Relaxed crystal structures

SbAsTe3 (R3m), relaxed in HSE06+D3:
{"group": "R3m", "cell": {"a": 4.091, "c": 28.894}, "sites": [["As", "3a", 0, 0, 0], ["Sb", "3a", 0, 0, 0.2032], ["Te", "3a", 0, 0, 0.3854], ["Te", "3a", 0, 0, 0.6058], ["Te", "3a", 0, 0, 0.8094]]}

DySbTe3 (R3m), relaxed in HSE06+D3:
{"group": "R3m", "cell": {"a": 4.217, "c": 30.064}, "sites": [["Dy", "3a", 0, 0, 0], ["Sb", "3a", 0, 0, 0.2004], ["Te", "3a", 0, 0, 0.3892], ["Te", "3a", 0, 0, 0.6029], ["Te", "3a", 0, 0, 0.8132]]}

BiAsTe3 (R3m), relaxed in HSE06+D3:
{"group": "R3m", "cell": {"a": 4.143, "c": 29.3}, "sites": [["Bi", "3a", 0, 0, 0], ["As", "3a", 0, 0, 0.2022], ["Te", "3a", 0, 0, 0.3954], ["Te", "3a", 0, 0, 0.595], ["Te", "3a", 0, 0, 0.8185]]}
